Relaxed crystal structures

ScSb (Pm-3m), relaxed in r2SCAN:
{"group": "Pm-3m", "cell": {"a": 3.62}, "sites": [["Sc", "1a", 0, 0, 0], ["Sb", "1b", 0.5, 0.5, 0.5]]}
